Relaxed structures from a DFT study of the reaction Ni* + NbF5(g) → [1 Nb in Ni's place, with 3 F adsorbed]* + NiF2(g) at a top Ni atom (originally bonded to 5 O) on bare NiO(100)

They can include metastable forms and reference structures, such as a clean host or a free molecule. Learned potentials proposed many of the starting structures, and made any amorphous part.

A slab (3 F, 1 Nb, 79 Ni and 80 O atoms, net moment 2 μB), relaxed in r2SCAN+rVV10 with the first 64 atoms held:
163
Lattice="11.7531 0 0 2.9383 11.7208 0 0 0 27.5" pbc="T T F"
O 0 0.001 6
O 2.938 0.001 6
O 5.876 0.001 6
O 8.815 0.001 6
Ni 1.469 1.471 6.013
Ni 4.407 1.471 6.012
Ni 7.346 1.471 6.012
Ni 10.284 1.471 6.012
O 2.938 2.932 6
O 5.876 2.932 6
O 8.815 2.932 6
O 11.753 2.932 6
Ni 1.469 4.401 6.013
Ni 4.407 4.401 6.013
Ni 7.346 4.401 6.013
Ni 10.284 4.401 6.013
O 2.938 5.862 6
O 5.876 5.862 6
O 8.815 5.862 6
O 11.753 5.862 6
Ni 4.407 7.331 6.013
Ni 7.346 7.331 6.013
Ni 10.284 7.331 6.013
Ni 13.222 7.331 6.013
O 2.938 8.792 6
O 5.877 8.792 6
O 8.815 8.792 6
O 11.753 8.792 6
Ni 4.407 10.261 6.013
Ni 7.346 10.261 6.013
Ni 10.284 10.261 6.013
Ni 13.222 10.261 6.013
Ni 2.938 2.915 8.049
Ni 5.877 2.915 8.049
Ni 8.815 2.915 8.049
Ni 11.753 2.915 8.049
Ni 2.938 5.845 8.049
Ni 5.877 5.845 8.049
Ni 8.815 5.845 8.049
Ni 11.753 5.845 8.049
Ni 2.938 8.775 8.049
Ni 5.877 8.775 8.049
Ni 8.815 8.775 8.049
Ni 11.753 8.775 8.049
Ni 2.938 11.705 8.049
Ni 5.876 11.705 8.049
Ni 8.815 11.705 8.049
Ni 11.753 11.705 8.049
O 1.469 1.448 8.062
O 4.407 1.448 8.061
O 7.346 1.448 8.061
O 10.284 1.448 8.062
O 1.469 4.378 8.062
O 4.407 4.378 8.062
O 7.346 4.378 8.062
O 10.284 4.378 8.062
O 4.407 7.308 8.062
O 7.346 7.308 8.062
O 10.284 7.308 8.062
O 13.222 7.308 8.062
O 4.407 10.238 8.062
O 7.346 10.238 8.062
O 10.284 10.238 8.062
O 13.222 10.238 8.062
Ni 1.47 1.441 10.133
Ni 4.409 1.442 10.133
Ni 7.346 1.44 10.134
Ni 10.285 1.442 10.132
O 2.938 2.903 10.131
O 5.882 2.901 10.133
O 8.815 2.908 10.136
O 11.752 2.906 10.133
Ni 1.466 4.369 10.129
Ni 4.411 4.367 10.132
Ni 7.345 4.372 10.135
Ni 10.283 4.374 10.133
O 2.926 5.825 10.106
O 5.888 5.824 10.122
O 8.815 5.839 10.133
O 11.748 5.837 10.132
Ni 4.41 7.303 10.099
Ni 7.345 7.304 10.13
Ni 10.284 7.304 10.135
Ni 13.217 7.305 10.132
O 2.928 8.778 10.123
O 5.889 8.778 10.128
O 8.815 8.769 10.134
O 11.75 8.771 10.134
Ni 4.409 10.231 10.131
Ni 7.344 10.23 10.138
Ni 10.285 10.232 10.134
Ni 13.223 10.23 10.136
O 2.938 11.698 10.133
O 5.878 11.697 10.133
O 8.813 11.694 10.137
O 11.754 11.697 10.135
Ni 2.959 5.847 12.149
O 4.405 7.29 12.089
O 1.471 1.433 12.207
O 4.412 1.431 12.21
O 7.351 1.435 12.207
O 10.285 1.435 12.206
Ni 2.943 2.904 12.216
Ni 5.878 2.903 12.217
Ni 8.813 2.903 12.214
Ni 11.756 2.901 12.212
O 4.42 4.347 12.207
O 1.47 4.368 12.202
O 7.331 4.387 12.222
O 10.28 4.368 12.206
Ni 8.81 5.834 12.215
Ni 11.758 5.834 12.217
Ni 5.842 5.861 12.199
O 7.343 7.303 12.2
O 10.28 7.301 12.213
O 13.21 7.304 12.209
Ni 2.969 8.721 12.2
Ni 5.841 8.722 12.223
Ni 8.813 8.763 12.214
Ni 11.76 8.759 12.224
O 4.412 10.224 12.2
O 7.33 10.21 12.228
O 10.285 10.23 12.209
O 13.244 10.211 12.226
Ni 2.942 11.684 12.213
Ni 5.881 11.688 12.212
Ni 8.813 11.687 12.217
Ni 11.759 11.686 12.215
O 2.973 5.851 14.111
Ni 1.468 4.346 14.247
O 5.788 5.986 14.235
Ni 7.361 7.306 14.242
O 3.106 8.664 14.236
Ni 4.438 10.228 14.24
Ni 1.474 1.42 14.256
Ni 4.412 1.431 14.259
Ni 7.349 1.419 14.256
Ni 10.291 1.42 14.252
O 2.929 2.883 14.261
O 5.901 2.9 14.27
O 8.816 2.892 14.263
O 11.757 2.885 14.261
Ni 4.408 4.346 14.322
Ni 7.357 4.335 14.256
Ni 10.287 4.353 14.254
O 8.791 5.821 14.266
O 11.749 5.809 14.261
Ni 10.292 7.279 14.26
Ni 13.218 7.281 14.328
O 5.76 8.632 14.281
O 8.807 8.757 14.27
O 11.766 8.765 14.275
Ni 7.355 10.22 14.265
Ni 10.289 10.211 14.259
Ni 13.217 10.218 14.261
O 2.939 11.656 14.267
O 5.893 11.668 14.269
O 8.816 11.68 14.267
O 11.763 11.68 14.264
Nb 4.281 7.158 15.035
F 4.354 5.394 16.119
F 2.512 7.228 16.119
F 4.949 7.833 16.642

A slab (3 F, 1 Nb, 79 Ni and 80 O atoms, net moment 2 μB), relaxed in r2SCAN+rVV10 with the first 64 atoms held:
163
Lattice="11.7531 0 0 2.9383 11.7208 0 0 0 27.5" pbc="T T F"
O 0 0.001 6
O 2.938 0.001 6
O 5.876 0.001 6
O 8.815 0.001 6
Ni 1.469 1.471 6.013
Ni 4.407 1.471 6.012
Ni 7.346 1.471 6.012
Ni 10.284 1.471 6.012
O 2.938 2.932 6
O 5.876 2.932 6
O 8.815 2.932 6
O 11.753 2.932 6
Ni 1.469 4.401 6.013
Ni 4.407 4.401 6.013
Ni 7.346 4.401 6.013
Ni 10.284 4.401 6.013
O 2.938 5.862 6
O 5.876 5.862 6
O 8.815 5.862 6
O 11.753 5.862 6
Ni 4.407 7.331 6.013
Ni 7.346 7.331 6.013
Ni 10.284 7.331 6.013
Ni 13.222 7.331 6.013
O 2.938 8.792 6
O 5.877 8.792 6
O 8.815 8.792 6
O 11.753 8.792 6
Ni 4.407 10.261 6.013
Ni 7.346 10.261 6.013
Ni 10.284 10.261 6.013
Ni 13.222 10.261 6.013
Ni 2.938 2.915 8.049
Ni 5.877 2.915 8.049
Ni 8.815 2.915 8.049
Ni 11.753 2.915 8.049
Ni 2.938 5.845 8.049
Ni 5.877 5.845 8.049
Ni 8.815 5.845 8.049
Ni 11.753 5.845 8.049
Ni 2.938 8.775 8.049
Ni 5.877 8.775 8.049
Ni 8.815 8.775 8.049
Ni 11.753 8.775 8.049
Ni 2.938 11.705 8.049
Ni 5.876 11.705 8.049
Ni 8.815 11.705 8.049
Ni 11.753 11.705 8.049
O 1.469 1.448 8.062
O 4.407 1.448 8.061
O 7.346 1.448 8.061
O 10.284 1.448 8.062
O 1.469 4.378 8.062
O 4.407 4.378 8.062
O 7.346 4.378 8.062
O 10.284 4.378 8.062
O 4.407 7.308 8.062
O 7.346 7.308 8.062
O 10.284 7.308 8.062
O 13.222 7.308 8.062
O 4.407 10.238 8.062
O 7.346 10.238 8.062
O 10.284 10.238 8.062
O 13.222 10.238 8.062
Ni 1.474 1.445 10.141
Ni 4.406 1.447 10.145
Ni 7.34 1.447 10.14
Ni 10.286 1.444 10.131
O 2.927 2.897 10.136
O 5.886 2.896 10.137
O 8.814 2.908 10.132
O 11.755 2.908 10.133
Ni 1.474 4.367 10.132
Ni 4.407 4.361 10.118
Ni 7.341 4.367 10.131
Ni 10.284 4.369 10.129
O 8.817 5.836 10.126
O 11.754 5.835 10.126
O 2.934 5.851 10.124
O 5.88 5.851 10.123
Ni 4.407 7.294 10.133
Ni 7.348 7.303 10.125
Ni 10.285 7.302 10.125
Ni 13.219 7.303 10.125
O 2.946 8.759 10.138
O 5.865 8.758 10.139
O 8.816 8.771 10.123
O 11.752 8.771 10.122
Ni 4.406 10.232 10.133
Ni 7.341 10.231 10.13
Ni 10.285 10.239 10.124
Ni 13.227 10.234 10.132
O 2.94 11.697 10.132
O 5.876 11.693 10.13
O 8.811 11.696 10.129
O 11.757 11.7 10.131
O 4.406 4.382 12.102
O 1.479 1.443 12.219
O 4.404 1.421 12.229
O 7.337 1.448 12.215
O 10.288 1.44 12.201
Ni 8.808 2.9 12.213
Ni 11.763 2.898 12.214
O 1.473 4.376 12.205
O 7.342 4.378 12.203
O 10.285 4.366 12.195
Ni 2.951 5.805 12.188
Ni 5.862 5.805 12.188
Ni 8.818 5.829 12.201
Ni 11.752 5.829 12.202
O 7.355 7.303 12.181
O 10.287 7.304 12.195
O 13.212 7.304 12.183
Ni 2.947 8.739 12.217
Ni 5.862 8.737 12.216
Ni 8.823 8.771 12.192
Ni 11.75 8.773 12.193
O 4.399 10.21 12.201
O 7.335 10.207 12.201
O 10.292 10.232 12.188
O 13.232 10.222 12.206
Ni 2.945 11.693 12.214
Ni 5.87 11.684 12.208
Ni 8.815 11.692 12.203
Ni 11.754 11.701 12.21
Ni 2.98 2.933 12.262
Ni 5.833 2.934 12.26
O 4.405 7.263 12.357
Ni 10.287 1.428 14.249
Ni 1.463 4.35 14.244
Ni 7.354 4.349 14.242
Ni 10.285 4.346 14.245
O 2.832 5.998 14.222
O 5.983 5.994 14.221
Ni 7.441 7.339 14.217
Ni 10.287 7.282 14.241
Ni 13.129 7.346 14.22
Ni 7.348 10.207 14.247
Ni 10.291 10.224 14.243
Ni 13.22 10.234 14.249
O 5.851 11.608 14.24
O 8.837 11.627 14.233
Ni 4.403 1.294 14.305
Ni 1.473 1.404 14.274
Ni 7.342 1.413 14.268
O 2.863 2.896 14.3
O 5.95 2.901 14.298
O 8.817 2.896 14.26
O 11.754 2.892 14.262
O 8.829 5.817 14.251
O 11.743 5.818 14.252
O 3.003 8.685 14.255
O 5.802 8.673 14.252
O 8.834 8.765 14.253
O 11.743 8.779 14.258
Ni 4.399 10.2 14.255
O 2.931 11.669 14.264
O 11.765 11.686 14.257
Nb 4.409 7.015 14.666
Ni 4.408 3.524 15.403
F 4.409 5.364 16.014
F 4.407 1.784 16.213
F 4.402 7.815 16.36

A slab (3 F, 1 Nb, 79 Ni and 80 O atoms, net moment 2 μB), relaxed in r2SCAN+rVV10 with the first 64 atoms held:
163
Lattice="11.7531 0 0 2.9383 11.7208 0 0 0 27.5" pbc="T T F"
O 0 0.001 6
O 2.938 0.001 6
O 5.876 0.001 6
O 8.815 0.001 6
Ni 1.469 1.471 6.013
Ni 4.407 1.471 6.012
Ni 7.346 1.471 6.012
Ni 10.284 1.471 6.012
O 2.938 2.932 6
O 5.876 2.932 6
O 8.815 2.932 6
O 11.753 2.932 6
Ni 1.469 4.401 6.013
Ni 4.407 4.401 6.013
Ni 7.346 4.401 6.013
Ni 10.284 4.401 6.013
O 2.938 5.862 6
O 5.876 5.862 6
O 8.815 5.862 6
O 11.753 5.862 6
Ni 4.407 7.331 6.013
Ni 7.346 7.331 6.013
Ni 10.284 7.331 6.013
Ni 13.222 7.331 6.013
O 2.938 8.792 6
O 5.877 8.792 6
O 8.815 8.792 6
O 11.753 8.792 6
Ni 4.407 10.261 6.013
Ni 7.346 10.261 6.013
Ni 10.284 10.261 6.013
Ni 13.222 10.261 6.013
Ni 2.938 2.915 8.049
Ni 5.877 2.915 8.049
Ni 8.815 2.915 8.049
Ni 11.753 2.915 8.049
Ni 2.938 5.845 8.049
Ni 5.877 5.845 8.049
Ni 8.815 5.845 8.049
Ni 11.753 5.845 8.049
Ni 2.938 8.775 8.049
Ni 5.877 8.775 8.049
Ni 8.815 8.775 8.049
Ni 11.753 8.775 8.049
Ni 2.938 11.705 8.049
Ni 5.876 11.705 8.049
Ni 8.815 11.705 8.049
Ni 11.753 11.705 8.049
O 1.469 1.448 8.062
O 4.407 1.448 8.061
O 7.346 1.448 8.061
O 10.284 1.448 8.062
O 1.469 4.378 8.062
O 4.407 4.378 8.062
O 7.346 4.378 8.062
O 10.284 4.378 8.062
O 4.407 7.308 8.062
O 7.346 7.308 8.062
O 10.284 7.308 8.062
O 13.222 7.308 8.062
O 4.407 10.238 8.062
O 7.346 10.238 8.062
O 10.284 10.238 8.062
O 13.222 10.238 8.062
Ni 1.468 1.441 10.132
Ni 4.409 1.445 10.132
Ni 7.349 1.444 10.132
Ni 10.281 1.44 10.131
O 2.94 2.901 10.129
O 5.88 2.905 10.132
O 8.811 2.909 10.137
O 11.746 2.9 10.126
Ni 1.464 4.368 10.125
Ni 4.41 4.372 10.137
Ni 7.341 4.376 10.142
Ni 10.282 4.373 10.131
O 2.928 5.826 10.111
O 5.891 5.826 10.134
O 8.812 5.841 10.138
O 11.747 5.839 10.13
Ni 4.406 7.298 10.1
Ni 7.346 7.298 10.13
Ni 10.285 7.303 10.135
Ni 13.221 7.304 10.137
O 2.929 8.779 10.137
O 5.892 8.782 10.111
O 8.815 8.769 10.135
O 11.751 8.769 10.137
Ni 4.403 10.231 10.131
Ni 7.352 10.238 10.128
Ni 10.288 10.231 10.133
Ni 13.227 10.224 10.143
O 2.938 11.695 10.135
O 5.876 11.695 10.133
O 8.82 11.699 10.132
O 11.756 11.692 10.136
O 4.421 7.306 12.076
Ni 5.862 8.737 12.14
O 1.465 1.419 12.203
O 4.417 1.432 12.206
O 7.355 1.441 12.205
O 10.281 1.427 12.204
Ni 2.935 2.902 12.209
Ni 5.875 2.913 12.22
Ni 8.807 2.908 12.214
Ni 11.744 2.891 12.205
O 1.444 4.343 12.173
O 4.415 4.35 12.212
O 7.319 4.401 12.235
O 10.267 4.365 12.2
Ni 2.949 5.84 12.169
Ni 8.805 5.832 12.215
Ni 11.752 5.826 12.211
Ni 5.82 5.875 12.244
O 7.333 7.316 12.221
O 10.276 7.3 12.211
O 13.209 7.299 12.215
Ni 2.981 8.698 12.247
Ni 8.82 8.766 12.215
Ni 11.766 8.753 12.226
O 4.427 10.21 12.224
O 7.343 10.223 12.215
O 10.29 10.23 12.21
O 13.255 10.199 12.237
Ni 2.939 11.677 12.213
Ni 5.883 11.691 12.212
Ni 8.831 11.702 12.205
Ni 11.765 11.682 12.217
O 2.839 5.719 14.113
O 2.924 2.847 14.245
Ni 1.436 4.319 14.233
O 11.706 5.802 14.248
F 5.975 8.843 14.237
Ni 7.448 10.312 14.249
Ni 1.469 1.422 14.253
Ni 7.359 1.438 14.255
Ni 10.281 1.416 14.253
Ni 4.415 1.455 14.256
O 5.89 2.919 14.271
O 8.807 2.897 14.262
O 11.736 2.864 14.257
Ni 7.334 4.346 14.269
Ni 10.276 4.342 14.252
Ni 4.358 4.355 14.318
O 8.788 5.809 14.27
O 5.761 6.057 14.314
Ni 13.216 7.23 14.323
Ni 7.406 7.261 14.258
Ni 10.3 7.276 14.26
O 3.166 8.644 14.315
O 8.813 8.759 14.27
O 11.779 8.756 14.275
Ni 10.319 10.211 14.258
Ni 13.23 10.194 14.274
Ni 4.396 10.273 14.264
O 2.929 11.652 14.271
O 5.892 11.669 14.268
O 8.856 11.714 14.264
O 11.774 11.672 14.265
Nb 4.179 7.063 15.315
F 4.239 5.227 16.198
F 2.338 7.115 16.196
O 5.006 7.902 16.555

A slab (3 F, 1 Nb, 79 Ni and 80 O atoms, net moment 2 μB), relaxed in r2SCAN+rVV10 with the first 64 atoms held:
163
Lattice="11.7531 0 0 2.9383 11.7208 0 0 0 27.5" pbc="T T F"
O 0 0.001 6
O 2.938 0.001 6
O 5.876 0.001 6
O 8.815 0.001 6
Ni 1.469 1.471 6.013
Ni 4.407 1.471 6.012
Ni 7.346 1.471 6.012
Ni 10.284 1.471 6.012
O 2.938 2.932 6
O 5.876 2.932 6
O 8.815 2.932 6
O 11.753 2.932 6
Ni 1.469 4.401 6.013
Ni 4.407 4.401 6.013
Ni 7.346 4.401 6.013
Ni 10.284 4.401 6.013
O 2.938 5.862 6
O 5.876 5.862 6
O 8.815 5.862 6
O 11.753 5.862 6
Ni 4.407 7.331 6.013
Ni 7.346 7.331 6.013
Ni 10.284 7.331 6.013
Ni 13.222 7.331 6.013
O 2.938 8.792 6
O 5.877 8.792 6
O 8.815 8.792 6
O 11.753 8.792 6
Ni 4.407 10.261 6.013
Ni 7.346 10.261 6.013
Ni 10.284 10.261 6.013
Ni 13.222 10.261 6.013
Ni 2.938 2.915 8.049
Ni 5.877 2.915 8.049
Ni 8.815 2.915 8.049
Ni 11.753 2.915 8.049
Ni 2.938 5.845 8.049
Ni 5.877 5.845 8.049
Ni 8.815 5.845 8.049
Ni 11.753 5.845 8.049
Ni 2.938 8.775 8.049
Ni 5.877 8.775 8.049
Ni 8.815 8.775 8.049
Ni 11.753 8.775 8.049
Ni 2.938 11.705 8.049
Ni 5.876 11.705 8.049
Ni 8.815 11.705 8.049
Ni 11.753 11.705 8.049
O 1.469 1.448 8.062
O 4.407 1.448 8.061
O 7.346 1.448 8.061
O 10.284 1.448 8.062
O 1.469 4.378 8.062
O 4.407 4.378 8.062
O 7.346 4.378 8.062
O 10.284 4.378 8.062
O 4.407 7.308 8.062
O 7.346 7.308 8.062
O 10.284 7.308 8.062
O 13.222 7.308 8.062
O 4.407 10.238 8.062
O 7.346 10.238 8.062
O 10.284 10.238 8.062
O 13.222 10.238 8.062
Ni 1.468 1.44 10.135
Ni 4.406 1.441 10.133
Ni 7.345 1.441 10.132
Ni 10.284 1.442 10.134
O 2.936 2.905 10.133
O 5.876 2.907 10.133
O 8.813 2.907 10.137
O 11.753 2.907 10.138
Ni 1.47 4.373 10.138
Ni 4.405 4.372 10.13
Ni 7.345 4.372 10.135
Ni 10.284 4.371 10.134
O 2.927 5.824 10.127
O 5.89 5.825 10.123
O 8.818 5.832 10.134
O 11.752 5.835 10.134
Ni 4.405 7.298 10.099
Ni 7.351 7.299 10.132
Ni 10.284 7.301 10.135
Ni 13.222 7.3 10.13
O 2.927 8.779 10.124
O 5.888 8.776 10.108
O 8.818 8.765 10.134
O 11.752 8.767 10.133
Ni 4.405 10.237 10.132
Ni 7.349 10.234 10.13
Ni 10.284 10.23 10.133
Ni 13.223 10.231 10.136
O 2.933 11.702 10.134
O 5.876 11.7 10.132
O 8.817 11.699 10.134
O 11.756 11.697 10.137
O 4.41 7.294 12.087
Ni 5.858 8.734 12.15
O 1.465 1.438 12.212
O 4.407 1.438 12.208
O 7.345 1.437 12.206
O 10.28 1.435 12.209
Ni 2.934 2.899 12.212
Ni 5.872 2.902 12.212
Ni 8.809 2.901 12.215
Ni 11.755 2.9 12.218
O 1.486 4.382 12.227
O 4.402 4.366 12.198
O 7.325 4.379 12.224
O 10.282 4.361 12.21
Ni 8.809 5.828 12.221
Ni 11.755 5.824 12.214
Ni 2.974 5.866 12.221
Ni 5.845 5.863 12.196
O 7.359 7.28 12.208
O 10.288 7.291 12.214
O 13.224 7.29 12.199
Ni 2.972 8.724 12.199
Ni 8.81 8.754 12.22
Ni 11.758 8.754 12.215
O 4.396 10.236 12.209
O 7.343 10.222 12.205
O 10.288 10.226 12.206
O 13.237 10.206 12.224
Ni 2.938 11.682 12.222
Ni 5.872 11.682 12.219
Ni 8.812 11.686 12.212
Ni 11.755 11.683 12.214
O 5.843 8.715 14.112
Ni 4.378 4.331 14.238
O 5.708 5.901 14.232
Ni 13.207 7.246 14.24
O 3.022 8.58 14.234
Ni 1.464 1.404 14.259
Ni 4.403 1.414 14.255
Ni 7.338 1.412 14.252
Ni 10.28 1.412 14.256
O 2.923 2.897 14.268
O 5.875 2.908 14.265
O 8.803 2.881 14.265
O 11.752 2.881 14.267
Ni 1.457 4.332 14.261
Ni 7.35 4.338 14.258
Ni 10.278 4.342 14.259
O 8.801 5.794 14.273
O 11.762 5.802 14.269
O 3.062 5.937 14.28
Ni 7.347 7.282 14.328
Ni 10.276 7.272 14.261
O 11.776 8.74 14.266
O 8.819 8.752 14.262
Ni 4.406 10.218 14.328
Ni 7.348 10.21 14.251
Ni 10.282 10.199 14.254
Ni 13.213 10.213 14.261
O 5.886 11.68 14.264
O 8.81 11.676 14.261
O 11.752 11.668 14.262
O 14.667 11.661 14.274
Nb 4.531 7.405 15.034
F 6.301 7.334 16.119
F 4.458 9.173 16.119
F 3.865 6.733 16.642

A slab (3 F, 1 Nb, 79 Ni and 80 O atoms, net moment 2 μB), relaxed in r2SCAN+rVV10 with the first 64 atoms held:
163
Lattice="11.7531 0 0 2.9383 11.7208 0 0 0 27.5" pbc="T T F"
O 0 0.001 6
O 2.938 0.001 6
O 5.876 0.001 6
O 8.815 0.001 6
Ni 1.469 1.471 6.013
Ni 4.407 1.471 6.012
Ni 7.346 1.471 6.012
Ni 10.284 1.471 6.012
O 2.938 2.932 6
O 5.876 2.932 6
O 8.815 2.932 6
O 11.753 2.932 6
Ni 1.469 4.401 6.013
Ni 4.407 4.401 6.013
Ni 7.346 4.401 6.013
Ni 10.284 4.401 6.013
O 2.938 5.862 6
O 5.876 5.862 6
O 8.815 5.862 6
O 11.753 5.862 6
Ni 4.407 7.331 6.013
Ni 7.346 7.331 6.013
Ni 10.284 7.331 6.013
Ni 13.222 7.331 6.013
O 2.938 8.792 6
O 5.877 8.792 6
O 8.815 8.792 6
O 11.753 8.792 6
Ni 4.407 10.261 6.013
Ni 7.346 10.261 6.013
Ni 10.284 10.261 6.013
Ni 13.222 10.261 6.013
Ni 2.938 2.915 8.049
Ni 5.877 2.915 8.049
Ni 8.815 2.915 8.049
Ni 11.753 2.915 8.049
Ni 2.938 5.845 8.049
Ni 5.877 5.845 8.049
Ni 8.815 5.845 8.049
Ni 11.753 5.845 8.049
Ni 2.938 8.775 8.049
Ni 5.877 8.775 8.049
Ni 8.815 8.775 8.049
Ni 11.753 8.775 8.049
Ni 2.938 11.705 8.049
Ni 5.876 11.705 8.049
Ni 8.815 11.705 8.049
Ni 11.753 11.705 8.049
O 1.469 1.448 8.062
O 4.407 1.448 8.061
O 7.346 1.448 8.061
O 10.284 1.448 8.062
O 1.469 4.378 8.062
O 4.407 4.378 8.062
O 7.346 4.378 8.062
O 10.284 4.378 8.062
O 4.407 7.308 8.062
O 7.346 7.308 8.062
O 10.284 7.308 8.062
O 13.222 7.308 8.062
O 4.407 10.238 8.062
O 7.346 10.238 8.062
O 10.284 10.238 8.062
O 13.222 10.238 8.062
Ni 1.47 1.44 10.132
Ni 4.41 1.442 10.134
Ni 7.346 1.441 10.135
Ni 10.281 1.44 10.131
O 2.94 2.906 10.132
O 5.881 2.904 10.136
O 8.813 2.91 10.137
O 11.749 2.904 10.131
Ni 1.462 4.364 10.123
Ni 4.415 4.367 10.133
Ni 7.344 4.376 10.141
Ni 10.282 4.375 10.133
O 2.925 5.822 10.093
O 5.887 5.822 10.129
O 8.816 5.839 10.134
O 11.752 5.838 10.133
Ni 4.412 7.305 10.099
Ni 7.345 7.302 10.132
Ni 10.285 7.304 10.135
Ni 13.218 7.309 10.133
O 2.926 8.776 10.131
O 5.888 8.776 10.127
O 8.817 8.768 10.133
O 11.752 8.77 10.138
Ni 4.408 10.229 10.132
Ni 7.344 10.23 10.138
Ni 10.285 10.232 10.133
Ni 13.226 10.229 10.141
O 2.938 11.699 10.131
O 5.878 11.699 10.13
O 8.816 11.696 10.135
O 11.755 11.696 10.136
Ni 2.951 5.837 12.099
O 4.387 7.272 12.081
O 1.469 1.436 12.206
O 4.414 1.439 12.21
O 7.349 1.435 12.209
O 10.28 1.434 12.204
Ni 2.943 2.902 12.217
Ni 5.881 2.907 12.22
Ni 8.807 2.906 12.217
Ni 11.744 2.891 12.204
O 1.468 4.364 12.2
O 4.409 4.361 12.231
O 7.329 4.391 12.23
O 10.281 4.367 12.207
Ni 8.811 5.836 12.215
Ni 11.759 5.835 12.221
Ni 5.84 5.876 12.231
O 7.35 7.304 12.198
O 10.288 7.302 12.213
O 13.225 7.293 12.233
Ni 2.982 8.718 12.231
Ni 5.839 8.717 12.219
Ni 8.815 8.765 12.213
Ni 11.763 8.761 12.224
O 4.414 10.229 12.197
O 7.335 10.216 12.22
O 10.289 10.228 12.208
O 13.245 10.209 12.23
Ni 2.941 11.683 12.212
Ni 5.883 11.688 12.209
Ni 8.814 11.687 12.217
Ni 11.76 11.683 12.216
F 2.877 5.761 14.095
Ni 1.391 4.266 14.236
Ni 7.376 7.312 14.245
O 5.83 8.7 14.248
Ni 4.441 10.238 14.241
Ni 1.473 1.408 14.254
Ni 4.412 1.427 14.258
Ni 7.349 1.417 14.257
Ni 10.276 1.41 14.252
O 2.924 2.899 14.263
O 5.904 2.897 14.273
O 8.807 2.894 14.265
O 11.726 2.861 14.262
Ni 4.465 4.329 14.333
Ni 7.355 4.361 14.268
Ni 10.271 4.353 14.254
O 8.812 5.824 14.266
O 11.77 5.805 14.266
O 5.838 5.98 14.28
Ni 10.295 7.281 14.261
Ni 13.204 7.346 14.343
O 3.098 8.712 14.279
O 8.827 8.757 14.265
O 11.764 8.771 14.276
Ni 7.35 10.212 14.265
Ni 10.288 10.216 14.259
Ni 13.241 10.218 14.272
O 2.94 11.67 14.265
O 5.892 11.685 14.263
O 8.813 11.68 14.266
O 11.762 11.673 14.266
Nb 4.421 7.292 15.281
F 4.302 5.375 16.075
F 2.507 7.178 16.08
O 5.08 7.946 16.694

A molecule (2 F and 1 Ni atoms, net moment 2 μB), relaxed in r2SCAN+rVV10:
3
pbc="F F F"
Ni 0 -0.002 0
F 1.336 0.298 1.001
F -1.336 -0.296 -1.001
